Relaxed structures from a DFT study of Pd on Mo's site at the 1/2⟨111⟩ screw dislocation in Mo (Im-3m)

They can include metastable forms and reference structures, such as a clean host or a free molecule. Learned potentials proposed many of the starting structures, and made any amorphous part.

The defect in the dipole's cell (Mo692Pd), relaxed in PBEsol with the first 510 atoms held:
693
Lattice="26.8772 -24.396 1.3538 26.8772 24.396 -1.3538 0 0 8.1315" pbc="T T T"
Mo 27.551 21.079 -1.038
Mo 14.741 12.197 -0.55
Mo 18.612 9.994 -0.378
Mo 18.611 14.401 -0.379
Mo 18.619 5.584 -0.28
Mo 22.465 7.778 -0.258
Mo 26.304 9.98 -0.275
Mo 22.466 12.197 -0.3
Mo 26.304 14.414 -0.275
Mo 22.464 16.616 -0.258
Mo 30.125 16.645 -0.294
Mo 30.104 3.303 -0.164
Mo 26.291 5.543 -0.197
Mo 26.291 18.851 -0.195
Mo 30.104 21.093 -0.162
Mo 18.591 1.157 -0.052
Mo 9.552 3.385 -0.087
Mo 22.445 3.35 -0.132
Mo 26.25 1.105 -0.048
Mo 26.25 23.29 -0.046
Mo 9.573 7.785 0.066
Mo 33.864 -3.379 0.217
Mo 18.54 -3.298 0.217
Mo 37.721 -1.165 0.218
Mo 14.756 -1.093 0.219
Mo 46.767 -3.369 0.291
Mo 13.46 5.582 0.335
Mo 13.452 9.99 0.295
Mo 42.921 -1.168 0.367
Mo 4.481 -1.073 0.375
Mo 50.574 -1.123 0.409
Mo 46.715 1.072 0.525
Mo 8.275 1.167 0.533
Mo 17.328 7.789 0.514
Mo 17.321 12.197 0.467
Mo 37.745 -9.991 0.606
Mo 37.737 -5.582 0.565
Mo 4.43 3.369 0.609
Mo 21.183 9.991 0.593
Mo 25.027 12.197 0.622
Mo 21.183 14.403 0.593
Mo 28.854 14.42 0.602
Mo 13.476 1.164 0.683
Mo 17.332 3.379 0.684
Mo 28.844 5.531 0.683
Mo 21.181 5.573 0.682
Mo 25.023 7.767 0.661
Mo 25.022 16.627 0.661
Mo 21.18 18.821 0.681
Mo 28.843 18.864 0.685
Mo 41.624 -7.786 0.834
Mo 10.882 -3.336 0.824
Mo 28.804 1.088 0.845
Mo 24.998 3.333 0.777
Mo 8.274 5.585 0.841
Mo 24.997 21.062 0.779
Mo 24.946 -1.106 0.948
Mo 21.143 1.14 0.86
Mo 28.752 -3.35 1.032
Mo 41.644 -3.385 0.987
Mo 32.605 -1.158 0.952
Mo 17.288 -1.068 1.019
Mo 24.905 -18.852 1.096
Mo 45.495 -5.585 1.072
Mo 24.905 -5.544 1.097
Mo 21.092 -3.304 1.065
Mo 12.16 3.405 1.129
Mo 12.16 7.783 1.13
Mo 32.578 -18.811 1.182
Mo 28.732 -16.617 1.158
Mo 24.893 -14.415 1.175
Mo 28.731 -12.198 1.2
Mo 24.893 -9.98 1.175
Mo 21.071 -7.75 1.196
Mo 28.732 -7.779 1.159
Mo 32.578 -5.584 1.18
Mo 49.321 -3.351 1.222
Mo 7.031 -1.067 1.238
Mo 32.585 -14.402 1.279
Mo 32.585 -9.994 1.279
Mo 36.428 -3.385 1.264
Mo 45.468 -1.158 1.301
Mo 16.033 9.992 1.327
Mo 16.033 14.403 1.326
Mo 36.455 -12.198 1.45
Mo 36.449 -7.785 1.418
Mo 13.438 -3.337 1.432
Mo 3.176 1.141 1.397
Mo 49.269 1.088 1.41
Mo 16.046 5.584 1.418
Mo 19.9 7.787 1.502
Mo 23.747 9.985 1.53
Mo 19.897 12.197 1.456
Mo 27.58 12.197 1.513
Mo 23.747 14.409 1.53
Mo 19.899 16.607 1.502
Mo 31.394 18.871 1.538
Mo 40.328 -9.991 1.648
Mo 10.846 1.166 1.581
Mo 6.988 3.379 1.576
Mo 19.891 3.368 1.649
Mo 23.737 5.558 1.61
Mo 27.576 7.757 1.552
Mo 27.576 16.637 1.553
Mo 23.736 18.836 1.611
Mo 40.336 -5.583 1.687
Mo 31.358 1.073 1.729
Mo 16.045 1.166 1.726
Mo 27.551 3.316 1.671
Mo 27.551 21.079 1.672
Mo 27.5 -23.273 1.845
Mo 27.5 -1.123 1.845
Mo 23.697 1.122 1.766
Mo 23.645 -21.079 1.938
Mo 44.204 -7.79 1.866
Mo 23.645 -3.317 1.94
Mo 35.151 -1.167 1.885
Mo 19.838 -1.074 1.882
Mo 10.861 5.582 1.923
Mo 27.46 -18.837 2
Mo 27.46 -5.559 2.001
Mo 31.305 -3.369 1.962
Mo 44.208 -3.379 2.035
Mo 5.78 -3.297 2.04
Mo 40.35 -1.167 2.029
Mo 9.564 -1.092 2.039
Mo 23.621 -16.638 2.058
Mo 31.297 -16.608 2.109
Mo 27.449 -14.409 2.081
Mo 23.616 -12.198 2.098
Mo 27.449 -9.986 2.081
Mo 23.62 -7.758 2.059
Mo 31.297 -7.788 2.109
Mo 19.802 -5.525 2.075
Mo 15.989 -3.308 2.129
Mo 31.3 -12.198 2.155
Mo 35.15 -5.585 2.193
Mo 1.927 -1.089 2.201
Mo 48.02 -1.142 2.214
Mo 14.747 7.785 2.193
Mo 14.741 12.197 2.161
Mo 35.164 -14.403 2.285
Mo 35.163 -9.993 2.284
Mo 51.823 1.105 2.303
Mo 5.729 1.157 2.31
Mo 14.768 3.384 2.347
Mo 18.612 9.994 2.332
Mo 18.611 14.401 2.332
Mo 47.969 3.303 2.419
Mo 18.619 5.584 2.431
Mo 26.304 9.98 2.436
Mo 22.466 12.197 2.411
Mo 26.304 14.414 2.436
Mo 30.125 16.645 2.417
Mo 39.037 -12.198 2.483
Mo 39.036 -7.784 2.481
Mo 39.037 -3.406 2.482
Mo 12.159 -1.109 2.486
Mo 30.104 3.303 2.546
Mo 26.291 5.543 2.514
Mo 22.465 7.778 2.452
Mo 22.464 16.616 2.452
Mo 26.291 18.851 2.515
Mo 30.104 21.093 2.549
Mo 9.552 3.385 2.624
Mo 22.445 3.35 2.579
Mo 26.25 1.105 2.663
Mo 18.591 1.157 2.659
Mo 26.25 23.29 2.665
Mo 26.199 -21.062 2.832
Mo 42.922 -5.586 2.769
Mo 8.331 -3.307 2.838
Mo 26.198 -3.333 2.834
Mo 22.392 -1.089 2.766
Mo 30.053 -1.141 2.751
Mo 9.573 7.785 2.777
Mo 22.353 -18.865 2.926
Mo 30.016 -18.822 2.929
Mo 26.174 -16.628 2.949
Mo 26.174 -7.768 2.95
Mo 30.016 -5.574 2.929
Mo 22.352 -5.531 2.928
Mo 33.864 -3.379 2.928
Mo 18.54 -3.298 2.928
Mo 37.721 -1.165 2.929
Mo 14.756 -1.093 2.93
Mo 30.013 -14.404 3.018
Mo 26.17 -12.198 2.989
Mo 22.342 -9.975 3.01
Mo 30.013 -9.992 3.018
Mo 46.767 -3.369 3.001
Mo 13.46 5.582 3.046
Mo 13.452 9.99 3.005
Mo 33.869 -16.606 3.099
Mo 33.875 -12.198 3.144
Mo 33.869 -7.79 3.097
Mo 42.921 -1.168 3.078
Mo 4.481 -1.073 3.086
Mo 50.574 -1.123 3.12
Mo 46.715 1.072 3.236
Mo 8.275 1.167 3.243
Mo 17.328 7.789 3.224
Mo 17.321 12.197 3.178
Mo 37.745 -14.406 3.317
Mo 37.745 -9.991 3.316
Mo 37.737 -5.582 3.276
Mo 4.43 3.369 3.32
Mo 21.183 9.991 3.303
Mo 25.027 12.197 3.332
Mo 21.183 14.403 3.303
Mo 28.854 14.42 3.313
Mo 13.476 1.164 3.394
Mo 17.332 3.379 3.394
Mo 28.844 5.531 3.393
Mo 21.181 5.573 3.393
Mo 25.023 7.767 3.371
Mo 25.022 16.627 3.372
Mo 21.18 18.821 3.392
Mo 28.844 18.864 3.396
Mo 41.624 -7.786 3.545
Mo 10.882 -3.336 3.535
Mo 24.998 3.333 3.488
Mo 24.997 21.062 3.489
Mo 21.143 1.14 3.571
Mo 28.804 1.088 3.556
Mo 8.274 5.585 3.552
Mo 28.753 -21.045 3.743
Mo 28.752 -3.35 3.743
Mo 41.644 -3.385 3.697
Mo 32.605 -1.158 3.663
Mo 17.288 -1.068 3.73
Mo 24.946 -1.106 3.658
Mo 24.905 -18.852 3.806
Mo 45.495 -5.585 3.782
Mo 24.905 -5.544 3.808
Mo 21.092 -3.304 3.775
Mo 12.16 3.405 3.839
Mo 12.16 7.783 3.84
Mo 32.578 -18.811 3.893
Mo 28.732 -16.617 3.869
Mo 24.893 -14.415 3.885
Mo 28.731 -12.198 3.911
Mo 24.893 -9.98 3.886
Mo 21.071 -7.75 3.906
Mo 28.732 -7.779 3.869
Mo 32.578 -5.584 3.891
Mo 49.321 -3.351 3.932
Mo 7.031 -1.067 3.949
Mo 32.585 -14.402 3.989
Mo 32.585 -9.994 3.989
Mo 36.429 -3.385 3.975
Mo 45.468 -1.158 4.011
Mo 16.033 9.992 4.037
Mo 16.033 14.403 4.036
Mo 36.449 -7.785 4.129
Mo 13.438 -3.337 4.143
Mo 3.176 1.141 4.108
Mo 49.269 1.088 4.12
Mo 16.046 5.584 4.129
Mo 36.455 -12.198 4.161
Mo 19.9 7.787 4.213
Mo 23.747 9.985 4.24
Mo 19.897 12.197 4.166
Mo 27.58 12.197 4.223
Mo 23.747 14.409 4.24
Mo 19.899 16.607 4.212
Mo 31.394 18.871 4.248
Mo 10.846 1.166 4.292
Mo 6.988 3.379 4.286
Mo 23.737 5.558 4.321
Mo 27.576 7.757 4.262
Mo 27.576 16.637 4.264
Mo 23.736 18.836 4.321
Mo 40.328 -9.991 4.359
Mo 40.336 -5.583 4.398
Mo 31.358 1.073 4.439
Mo 16.045 1.166 4.437
Mo 27.551 3.316 4.381
Mo 19.891 3.368 4.359
Mo 27.551 21.079 4.383
Mo 23.697 1.122 4.476
Mo 27.5 -23.273 4.556
Mo 23.645 -21.079 4.649
Mo 44.204 -7.79 4.576
Mo 35.151 -1.167 4.596
Mo 19.838 -1.074 4.593
Mo 27.5 -1.123 4.556
Mo 10.861 5.582 4.634
Mo 27.46 -18.837 4.71
Mo 27.46 -5.559 4.711
Mo 31.305 -3.369 4.673
Mo 44.209 -3.379 4.746
Mo 23.645 -3.317 4.651
Mo 40.351 -1.167 4.739
Mo 9.564 -1.092 4.749
Mo 23.621 -16.638 4.768
Mo 31.297 -16.608 4.82
Mo 27.449 -14.409 4.792
Mo 23.616 -12.198 4.809
Mo 27.449 -9.986 4.792
Mo 23.62 -7.758 4.77
Mo 31.297 -7.788 4.819
Mo 19.802 -5.525 4.785
Mo 5.78 -3.298 4.751
Mo 15.989 -3.308 4.839
Mo 31.3 -12.198 4.865
Mo 35.15 -5.585 4.903
Mo 1.927 -1.089 4.911
Mo 48.02 -1.142 4.924
Mo 14.747 7.785 4.903
Mo 14.741 12.197 4.871
Mo 35.164 -14.403 4.996
Mo 35.163 -9.993 4.995
Mo 51.823 1.105 5.013
Mo 5.729 1.157 5.021
Mo 18.612 9.994 5.043
Mo 18.611 14.401 5.042
Mo 47.969 3.303 5.129
Mo 14.768 3.384 5.058
Mo 18.619 5.584 5.141
Mo 26.304 9.98 5.146
Mo 22.466 12.197 5.121
Mo 26.304 14.414 5.146
Mo 30.125 16.645 5.127
Mo 39.037 -12.198 5.193
Mo 39.036 -7.784 5.192
Mo 39.037 -3.406 5.193
Mo 12.159 -1.109 5.196
Mo 26.291 5.543 5.224
Mo 22.465 7.778 5.163
Mo 22.464 16.616 5.163
Mo 26.291 18.851 5.226
Mo 30.104 3.303 5.257
Mo 9.552 3.385 5.334
Mo 22.445 3.35 5.289
Mo 30.104 21.093 5.259
Mo 26.25 1.105 5.373
Mo 18.591 1.157 5.369
Mo 26.25 23.29 5.375
Mo 26.199 -21.062 5.543
Mo 42.922 -5.586 5.48
Mo 8.331 -3.307 5.549
Mo 26.198 -3.333 5.544
Mo 22.392 -1.089 5.476
Mo 30.053 -1.141 5.462
Mo 9.573 7.785 5.487
Mo 22.353 -18.865 5.636
Mo 30.016 -18.822 5.64
Mo 30.016 -5.574 5.639
Mo 22.352 -5.531 5.639
Mo 33.864 -3.379 5.638
Mo 18.54 -3.298 5.638
Mo 37.721 -1.164 5.639
Mo 14.756 -1.093 5.64
Mo 26.174 -16.628 5.66
Mo 30.013 -14.404 5.729
Mo 26.17 -12.198 5.7
Mo 22.342 -9.975 5.72
Mo 30.013 -9.992 5.729
Mo 26.174 -7.768 5.661
Mo 46.767 -3.369 5.712
Mo 13.452 9.99 5.716
Mo 33.869 -16.606 5.809
Mo 33.869 -7.79 5.808
Mo 42.921 -1.168 5.788
Mo 4.481 -1.073 5.796
Mo 50.574 -1.123 5.83
Mo 13.46 5.582 5.756
Mo 33.875 -12.198 5.854
Mo 46.715 1.072 5.946
Mo 17.328 7.789 5.935
Mo 17.321 12.197 5.888
Mo 37.745 -14.406 6.027
Mo 37.745 -9.991 6.027
Mo 37.737 -5.582 5.986
Mo 8.275 1.167 5.954
Mo 4.43 3.369 6.03
Mo 21.183 9.991 6.014
Mo 25.027 12.197 6.043
Mo 21.183 14.403 6.014
Mo 28.854 14.42 6.024
Mo 13.476 1.164 6.105
Mo 17.332 3.379 6.105
Mo 28.844 5.531 6.104
Mo 21.181 5.573 6.103
Mo 25.023 7.767 6.082
Mo 25.022 16.627 6.083
Mo 21.18 18.821 6.103
Mo 28.844 18.864 6.107
Mo 10.882 -3.336 6.245
Mo 24.998 3.333 6.198
Mo 24.997 21.062 6.2
Mo 41.624 -7.786 6.255
Mo 21.143 1.14 6.281
Mo 28.804 1.088 6.266
Mo 8.274 5.585 6.262
Mo 41.644 -3.385 6.408
Mo 32.605 -1.158 6.374
Mo 17.288 -1.068 6.44
Mo 24.946 -1.106 6.369
Mo 28.753 -21.045 6.454
Mo 24.905 -18.852 6.517
Mo 45.495 -5.585 6.493
Mo 24.905 -5.544 6.518
Mo 28.752 -3.35 6.453
Mo 21.092 -3.304 6.486
Mo 32.578 -18.811 6.603
Mo 28.732 -16.617 6.579
Mo 24.893 -14.415 6.596
Mo 28.731 -12.198 6.621
Mo 24.893 -9.98 6.596
Mo 21.071 -7.75 6.617
Mo 28.732 -7.779 6.58
Mo 32.578 -5.584 6.601
Mo 49.321 -3.351 6.643
Mo 12.16 3.405 6.55
Mo 12.16 7.783 6.551
Mo 32.585 -14.402 6.7
Mo 32.585 -9.994 6.7
Mo 36.428 -3.385 6.685
Mo 45.468 -1.158 6.722
Mo 7.031 -1.067 6.659
Mo 16.033 9.992 6.748
Mo 16.033 14.403 6.747
Mo 36.449 -7.785 6.839
Mo 3.176 1.141 6.819
Mo 49.269 1.088 6.83
Mo 16.046 5.584 6.839
Mo 36.455 -12.198 6.871
Mo 13.438 -3.337 6.854
Mo 19.9 7.787 6.924
Mo 19.897 12.197 6.877
Mo 27.58 12.197 6.934
Mo 19.899 16.607 6.923
Mo 10.846 1.166 7.003
Mo 6.988 3.379 6.997
Mo 23.737 5.558 7.032
Mo 27.576 7.757 6.973
Mo 23.747 9.985 6.951
Mo 23.747 14.409 6.951
Mo 27.576 16.637 6.974
Mo 23.736 18.836 7.032
Mo 31.394 18.871 6.959
Mo 40.328 -9.991 7.069
Mo 40.336 -5.583 7.108
Mo 31.358 1.073 7.149
Mo 16.045 1.166 7.148
Mo 27.551 3.316 7.092
Mo 19.891 3.368 7.07
Mo 23.697 1.122 7.187
Mo 27.5 -23.273 7.266
Mo 44.204 -7.79 7.287
Mo 35.152 -1.167 7.306
Mo 19.838 -1.074 7.304
Mo 27.5 -1.123 7.266
Mo 10.861 5.582 7.345
Mo 23.645 -21.079 7.359
Mo 27.46 -18.837 7.421
Mo 27.46 -5.559 7.421
Mo 31.305 -3.369 7.383
Mo 23.645 -3.317 7.361
Mo 40.351 -1.167 7.449
Mo 23.621 -16.638 7.479
Mo 31.297 -16.608 7.53
Mo 27.449 -14.409 7.502
Mo 23.616 -12.198 7.519
Mo 27.449 -9.986 7.502
Mo 23.62 -7.758 7.48
Mo 31.297 -7.788 7.529
Mo 19.802 -5.525 7.496
Mo 44.209 -3.379 7.457
Mo 5.78 -3.297 7.462
Mo 15.989 -3.308 7.55
Mo 9.564 -1.092 7.46
Mo 31.3 -12.198 7.575
Mo 35.15 -5.585 7.614
Mo 1.927 -1.089 7.622
Mo 48.02 -1.142 7.634
Mo 14.747 7.785 7.614
Mo 35.164 -14.403 7.705
Mo 35.163 -9.993 7.705
Mo 51.823 1.105 7.724
Mo 5.729 1.157 7.732
Mo 47.969 3.303 7.84
Mo 14.768 3.384 7.769
Mo 39.037 -12.198 7.903
Mo 39.036 -7.784 7.902
Mo 39.037 -3.406 7.904
Mo 12.159 -1.109 7.907
Mo 42.922 -5.586 8.191
Mo 22.392 -1.089 8.187
Mo 30.053 -1.141 8.172
Mo 26.199 -21.062 8.253
Mo 22.353 -18.865 8.346
Mo 30.016 -5.574 8.349
Mo 22.352 -5.531 8.349
Mo 8.33 -3.307 8.26
Mo 26.198 -3.333 8.254
Mo 30.016 -18.822 8.35
Mo 26.174 -16.628 8.37
Mo 30.013 -14.404 8.439
Mo 26.17 -12.198 8.41
Mo 22.342 -9.975 8.43
Mo 30.013 -9.992 8.439
Mo 26.174 -7.768 8.371
Mo 33.869 -16.606 8.519
Mo 33.869 -7.79 8.518
Mo 33.875 -12.198 8.564
Mo 37.745 -14.406 8.737
Mo 28.753 -21.045 9.164
Mo 37.725 12.222 -0.592
Mo 33.933 9.976 -0.433
Mo 33.945 14.417 -0.441
Mo 30.125 7.749 -0.294
Mo 30.127 12.198 -0.335
Mo 44.128 5.527 -0.1
Mo 40.314 3.342 0.074
Mo 40.282 7.824 0.111
Mo 40.283 12.146 0.127
Mo 36.482 5.534 0.42
Mo 36.495 9.982 0.352
Mo 36.482 14.424 0.358
Mo 14.706 -5.546 0.491
Mo 32.669 7.75 0.543
Mo 32.669 12.197 0.501
Mo 32.672 16.646 0.54
Mo 28.854 9.975 0.603
Mo 10.888 -7.776 0.749
Mo 36.441 1.091 0.683
Mo 32.657 3.297 0.685
Mo 46.68 5.525 0.717
Mo 42.864 3.309 0.77
Mo 42.855 7.757 0.912
Mo 7.066 -5.527 0.997
Mo 39.036 1.11 1.125
Mo 39.035 5.563 1.127
Mo 21.074 -16.647 1.192
Mo 21.071 -12.197 1.236
Mo 39.014 9.985 1.165
Mo 17.27 -14.42 1.339
Mo 17.251 -9.977 1.341
Mo 17.252 -5.529 1.259
Mo 35.21 7.759 1.348
Mo 35.208 12.197 1.315
Mo 35.219 16.635 1.34
Mo 13.432 -7.776 1.504
Mo 35.21 3.31 1.488
Mo 31.395 5.523 1.538
Mo 31.396 9.973 1.452
Mo 31.401 14.423 1.451
Mo 41.63 1.092 1.57
Mo 45.417 3.297 1.568
Mo 9.613 -5.544 1.764
Mo 41.574 5.562 1.833
Mo 41.584 9.981 1.886
Mo 37.758 7.772 2.118
Mo 37.758 12.196 2.104
Mo 19.799 -14.423 2.159
Mo 19.796 -9.974 2.161
Mo 37.759 3.339 2.18
Mo 15.979 -12.197 2.299
Mo 15.978 -7.761 2.274
Mo 33.952 9.976 2.271
Mo 33.945 14.42 2.27
Mo 44.164 1.068 2.372
Mo 33.944 5.526 2.355
Mo 30.124 7.749 2.417
Mo 30.126 12.199 2.375
Mo 12.159 -9.993 2.482
Mo 12.159 -5.558 2.482
Mo 33.91 1.068 2.592
Mo 44.13 5.527 2.61
Mo 40.315 3.338 2.783
Mo 40.316 7.771 2.847
Mo 22.342 -14.42 3.007
Mo 18.527 -16.647 3.066
Mo 18.527 -12.198 3.11
Mo 18.525 -7.751 3.071
Mo 36.5 5.563 3.133
Mo 36.49 9.982 3.079
Mo 36.499 14.396 3.072
Mo 14.698 -10 3.248
Mo 14.705 -5.545 3.201
Mo 32.67 12.198 3.211
Mo 32.669 7.749 3.253
Mo 28.854 9.975 3.314
Mo 32.671 16.646 3.251
Mo 36.443 1.093 3.394
Mo 32.657 3.297 3.396
Mo 46.679 5.524 3.427
Mo 10.887 -7.772 3.461
Mo 42.864 3.31 3.477
Mo 42.864 7.758 3.618
Mo 7.068 -5.529 3.707
Mo 39.04 1.11 3.833
Mo 39.038 5.563 3.839
Mo 39.061 9.985 3.802
Mo 21.073 -16.647 3.903
Mo 21.07 -12.197 3.946
Mo 17.245 -14.42 4.049
Mo 17.252 -5.53 3.969
Mo 35.217 12.199 4.021
Mo 35.219 16.636 4.048
Mo 17.251 -9.976 4.052
Mo 35.219 7.758 4.055
Mo 13.438 -12.2 4.217
Mo 13.433 -7.773 4.215
Mo 35.209 3.309 4.195
Mo 31.395 5.524 4.248
Mo 31.398 9.973 4.161
Mo 31.401 14.422 4.161
Mo 41.633 1.091 4.28
Mo 45.416 3.296 4.279
Mo 9.615 -5.545 4.475
Mo 41.591 5.534 4.546
Mo 41.579 9.981 4.613
Mo 37.79 12.145 4.84
Mo 19.8 -14.423 4.868
Mo 19.795 -9.973 4.871
Mo 37.761 3.342 4.889
Mo 37.792 7.824 4.854
Mo 15.988 -12.2 5.006
Mo 15.978 -7.761 4.981
Mo 33.927 9.976 4.981
Mo 33.946 14.419 4.98
Mo 44.165 1.067 5.082
Mo 33.945 5.527 5.065
Mo 30.123 7.749 5.127
Mo 30.125 12.198 5.085
Mo 12.16 -9.993 5.193
Mo 12.162 -5.558 5.193
Mo 33.91 1.068 5.302
Mo 44.13 5.529 5.321
Mo 40.315 3.342 5.496
Mo 40.351 7.747 5.543
Mo 22.343 -14.42 5.717
Mo 18.528 -16.646 5.777
Mo 18.528 -12.198 5.82
Mo 18.524 -7.75 5.782
Mo 36.491 5.549 5.832
Mo 36.427 9.983 5.782
Mo 36.49 14.409 5.772
Mo 14.707 -5.545 5.912
Mo 32.672 12.198 5.92
Mo 14.715 -9.973 5.962
Mo 32.671 7.75 5.962
Mo 28.853 9.975 6.024
Mo 32.672 16.646 5.961
Mo 36.442 1.092 6.105
Mo 32.657 3.297 6.106
Mo 46.68 5.524 6.138
Mo 10.887 -7.776 6.171
Mo 42.866 3.306 6.191
Mo 42.864 7.757 6.332
Mo 7.067 -5.529 6.418
Mo 39.038 1.112 6.544
Mo 39.036 5.567 6.548
Pd 39.036 9.982 6.548
Mo 21.072 -16.646 6.613
Mo 21.069 -12.197 6.657
Mo 17.253 -5.528 6.68
Mo 35.209 12.198 6.733
Mo 17.264 -14.42 6.753
Mo 17.252 -9.979 6.763
Mo 35.209 7.757 6.766
Mo 35.218 16.638 6.759
Mo 13.472 -12.174 6.913
Mo 13.432 -7.777 6.926
Mo 35.208 3.307 6.906
Mo 31.396 9.973 6.871
Mo 31.4 14.423 6.872
Mo 41.632 1.091 6.99
Mo 45.417 3.297 6.99
Mo 31.394 5.524 6.959
Mo 9.614 -5.545 7.185
Mo 41.582 5.549 7.265
Mo 41.647 9.982 7.316
Mo 19.8 -14.423 7.58
Mo 19.797 -9.973 7.582
Mo 37.759 3.342 7.6
Mo 37.723 7.747 7.554
Mo 15.988 -12.198 7.719
Mo 15.979 -7.759 7.694
Mo 44.164 1.067 7.793
Mo 33.944 5.529 7.776
Mo 12.159 -9.998 7.903
Mo 12.16 -5.558 7.903
Mo 33.909 1.067 8.014
Mo 22.344 -14.42 8.428
Mo 18.525 -16.647 8.489
Mo 18.525 -12.198 8.532
Mo 18.524 -7.751 8.493
Mo 14.707 -9.987 8.68
